Relaxed surfaces of YHfGe (P4/nmm)

Miller indices refer to the conventional cell with roughly a = 4.2 Å, c = 7.8 Å. A slab's termination, or an adsorbate's site, needn't be the most stable one. Unless it was free, the lattice is the bulk crystal's, which may come from another functional.

A (001) slab (4 Ge, 4 Hf and 4 Y atoms, net moment 0.3 μB), relaxed in r2SCAN:
12
Lattice="4.1722 0 0 0 4.1722 0 0 0 28.6044" pbc="T T F"
Y 1.043 1.043 7.713
Ge 3.129 3.129 8.328
Hf 3.129 1.043 10.369
Hf 1.043 3.129 10.369
Ge 1.043 1.043 12.403
Y 3.129 3.129 13.107
Y 1.043 1.043 15.498
Ge 3.129 3.129 16.201
Hf 3.129 1.043 18.235
Hf 1.043 3.129 18.235
Ge 1.043 1.043 20.277
Y 3.129 3.129 20.891
